Relaxed structures: R-3c GaF3(01-12) on Pbca HfO2(001)

2 cells of GaF3(01-12) on 1 of HfO2(001), with [2-1-10] along [100]; the film is strained by +4.3% and −4.2% in the plane and +0.5% along its normal. The learned potential PET-MAD placed the film on the substrate, for up to three pairs of terminations. DFT then relaxed up to 6 Å on each side of the interface, with the rest of the substrate held and the rest of the film rigid, and the same atoms of each slab alone.

The interface (72 F, 24 Ga, 28 Hf and 56 O atoms), relaxed in r2SCAN+rVV10:
180
Lattice="5.037 0 0 0 9.9676 0 0 0 53.76" pbc="T T F"
O 2.62 4.955 7.138
O 4.933 9.943 7.14
O 0.306 2.807 7.402
O 2.214 7.791 7.401
Hf 3.788 3.776 8.165
Hf 3.769 8.76 8.167
Hf 0.967 1.214 8.34
Hf 1.555 6.196 8.34
O 2.897 2.089 8.748
O 4.663 7.073 8.747
O 0.092 4.8 9.464
O 2.43 9.782 9.466
O 2.598 4.78 9.643
O 4.961 9.766 9.644
O 0.425 2.192 10.102
O 2.095 7.175 10.101
Hf 3.688 1.139 10.616
Hf 3.872 6.123 10.614
Hf 1.298 3.841 10.999
Hf 1.223 8.825 10.999
O 3.108 2.874 11.495
O 4.449 7.86 11.494
O 2.475 0.21 12.045
O 0.046 5.194 12.044
O 4.986 0.265 12.215
O 2.572 5.249 12.214
O 0.662 2.902 12.795
O 1.856 7.885 12.795
Hf 3.807 3.836 13.257
Hf 3.749 8.819 13.257
Hf 1.288 1.148 13.623
Hf 1.23 6.132 13.623
O 3.181 2.082 14.085
O 4.375 7.066 14.085
O 2.506 4.749 14.682
O 0.012 9.733 14.682
O 5.025 4.749 14.804
O 2.531 9.733 14.804
O 0.662 2.082 15.402
O 1.856 7.066 15.402
Hf 3.807 1.148 15.864
Hf 3.749 6.132 15.864
Hf 1.288 3.836 16.23
Hf 1.23 8.819 16.23
O 3.181 2.902 16.692
O 4.375 7.885 16.692
O 2.506 0.234 17.289
O 0.012 5.218 17.289
O 5.025 0.234 17.411
O 2.531 5.218 17.411
O 0.662 2.902 18.009
O 1.856 7.885 18.009
Hf 3.807 3.836 18.471
Hf 3.749 8.819 18.471
Hf 1.288 1.148 18.836
Hf 1.23 6.132 18.836
O 3.181 2.082 19.298
O 4.375 7.066 19.298
O 2.459 4.703 19.866
O 0.041 9.711 19.89
O 4.986 4.763 20.037
O 2.569 9.771 20.105
O 1.905 7.105 20.54
O 0.611 2.074 20.62
Hf 3.826 1.152 21.142
Hf 3.728 6.174 21.066
Hf 1.219 3.824 21.431
Hf 1.317 8.839 21.492
O 4.591 7.809 21.942
O 3.028 2.795 22.034
O 2.47 5.161 22.399
O 4.99 5.178 22.54
O 0.06 0.2 22.599
O 2.537 0.28 22.757
O 2.215 7.763 23.038
O 0.483 2.846 23.318
Hf 3.627 3.943 23.721
Hf 3.94 8.746 23.752
Hf 1.264 6.186 23.868
Hf 1.272 1.248 24.102
O 4.961 7.399 24.634
O 2.618 5.2 24.835
O 2.809 2.461 24.939
O 4.814 0.235 25.097
F 5.024 4.815 25.138
F 2.638 8.471 25.411
F 1.641 0.993 26.476
F 1.492 6.198 26.718
F 0.959 3.501 26.806
Ga 2.596 2.632 26.864
Ga 4.973 0.137 26.995
F 0.77 8.487 27.007
Ga 0.023 5.131 27.073
Ga 2.475 7.749 27.163
F 4.178 1.772 27.337
F 3.477 4.215 27.333
F 3.998 6.676 27.262
F 3.408 9.287 27.668
F 0.606 0.184 28.821
F 2.123 2.474 28.764
F 0.606 5.051 28.843
F 1.988 7.458 28.928
F 3.517 0.78 30.201
F 4.202 3.29 30.164
F 3.537 5.779 30.183
F 4.215 8.267 30.163
Ga 2.607 2.361 30.592
Ga 0.086 4.856 30.641
Ga 0.091 9.851 30.606
Ga 2.626 7.352 30.662
F 1.03 1.432 31.09
F 1.671 3.924 31.083
F 1.03 6.416 31.09
F 1.671 8.908 31.083
F 3.261 2.203 32.391
F 4.498 4.692 32.391
F 3.261 7.187 32.391
F 4.498 9.676 32.391
F 1.668 0.479 33.695
F 1.033 2.97 33.692
F 1.668 5.463 33.695
F 1.033 7.954 33.692
Ga 2.613 2.026 34.164
Ga 0.092 4.518 34.168
Ga 2.613 7.01 34.164
Ga 0.092 9.502 34.168
F 4.19 1.085 34.633
F 3.548 3.577 34.64
F 4.19 6.069 34.633
F 3.548 8.561 34.64
F 1.979 1.853 35.94
F 0.742 4.348 35.941
F 1.979 6.837 35.94
F 0.742 9.332 35.941
F 3.552 0.131 37.241
F 4.187 2.624 37.245
F 3.552 5.115 37.241
F 4.187 7.608 37.245
Ga 2.61 1.679 37.717
Ga 0.095 4.171 37.714
Ga 2.61 6.663 37.717
Ga 0.095 9.155 37.714
F 1.03 0.738 38.189
F 1.671 3.23 38.182
F 1.03 5.722 38.189
F 1.671 8.214 38.182
F 3.261 1.509 39.49
F 4.498 3.998 39.49
F 3.261 6.493 39.49
F 4.498 8.982 39.49
F 1.033 2.276 40.791
F 1.668 4.769 40.794
F 1.033 7.26 40.791
F 1.668 9.753 40.794
Ga 2.621 1.344 41.22
Ga 2.621 6.328 41.22
Ga 0.101 3.827 41.303
Ga 0.101 8.811 41.303
F 4.187 0.408 41.729
F 3.546 2.898 41.729
F 4.187 5.392 41.729
F 3.546 7.882 41.729
F 1.929 1.187 42.955
F 1.929 6.17 42.955
F 0.672 3.674 43.116
F 0.672 8.658 43.116
F 4.238 1.93 44.377
F 3.606 4.503 44.431
F 4.238 6.914 44.377
F 3.606 9.487 44.431
Ga 2.632 1.05 44.647
Ga 2.632 6.034 44.647
Ga 0.153 3.507 44.995
Ga 0.153 8.491 44.995
F 1.212 0.086 45.337
F 1.812 2.548 45.295
F 1.212 5.069 45.337
F 1.812 7.531 45.295
F 4.573 3.339 46.619
F 4.573 8.322 46.619

The strained slab of R-3c GaF3(01-12) alone (72 F and 24 Ga atoms), relaxed in r2SCAN+rVV10:
96
Lattice="5.037 0 0 0 9.9676 0 0 0 34.56" pbc="T T F"
F 4.499 5.548 6.658
F 3.826 8.761 7.169
F 1.21 3.756 7.707
F 1.262 1.225 7.863
F 3.83 1.491 7.899
F 1.824 6.26 7.934
F 1.181 8.698 7.888
Ga 0.147 5.298 8.242
Ga 4.896 9.923 8.349
Ga 2.447 2.617 8.391
Ga 2.737 7.803 8.459
F 3.695 3.958 8.665
F 4.26 6.822 8.968
F 3.395 9.374 9.368
F 0.621 0.109 10.101
F 0.674 4.956 10.057
F 2.001 2.456 10.155
F 1.959 7.481 10.181
F 4.191 3.291 11.449
F 3.55 0.815 11.508
F 3.54 5.768 11.46
F 4.23 8.242 11.517
Ga 0.096 4.864 11.882
Ga 2.617 7.342 11.922
Ga 0.097 9.831 11.91
Ga 2.617 2.365 11.953
F 1.032 1.427 12.384
F 1.673 3.919 12.377
F 1.032 6.411 12.384
F 1.673 8.903 12.377
F 3.263 2.198 13.685
F 4.5 4.687 13.685
F 3.263 7.182 13.685
F 4.5 9.671 13.685
F 1.67 0.474 14.989
F 1.035 2.965 14.986
F 1.67 5.458 14.989
F 1.035 7.949 14.986
Ga 2.615 2.022 15.458
Ga 0.094 4.513 15.462
Ga 2.615 7.005 15.458
Ga 0.094 9.497 15.462
F 4.191 1.08 15.927
F 3.55 3.572 15.934
F 4.191 6.064 15.927
F 3.55 8.556 15.934
F 1.981 1.848 17.234
F 0.744 4.343 17.235
F 1.981 6.832 17.234
F 0.744 9.327 17.235
F 3.554 0.126 18.535
F 4.188 2.619 18.539
F 3.554 5.11 18.535
F 4.188 7.603 18.539
Ga 2.612 1.674 19.012
Ga 0.096 4.167 19.008
Ga 2.612 6.658 19.012
Ga 0.096 9.15 19.008
F 1.032 0.733 19.483
F 1.673 3.225 19.477
F 1.032 5.717 19.483
F 1.673 8.209 19.477
F 3.263 1.504 20.785
F 4.5 3.993 20.784
F 3.263 6.488 20.785
F 4.5 8.977 20.784
F 1.035 2.271 22.085
F 1.67 4.764 22.089
F 1.035 7.255 22.085
F 1.67 9.748 22.089
Ga 2.623 1.339 22.514
Ga 2.623 6.323 22.514
Ga 0.103 3.822 22.598
Ga 0.103 8.806 22.598
F 4.189 0.403 23.023
F 3.548 2.893 23.024
F 4.189 5.387 23.023
F 3.548 7.877 23.024
F 1.931 1.181 24.25
F 1.931 6.165 24.25
F 0.673 3.669 24.41
F 0.673 8.653 24.41
F 4.239 1.925 25.671
F 3.608 4.498 25.725
F 4.239 6.909 25.671
F 3.608 9.482 25.725
Ga 2.633 1.046 25.941
Ga 2.633 6.029 25.941
Ga 0.155 3.502 26.289
Ga 0.155 8.486 26.289
F 1.214 0.081 26.632
F 1.814 2.543 26.589
F 1.214 5.064 26.632
F 1.814 7.526 26.589
F 4.575 3.334 27.913
F 4.575 8.317 27.913
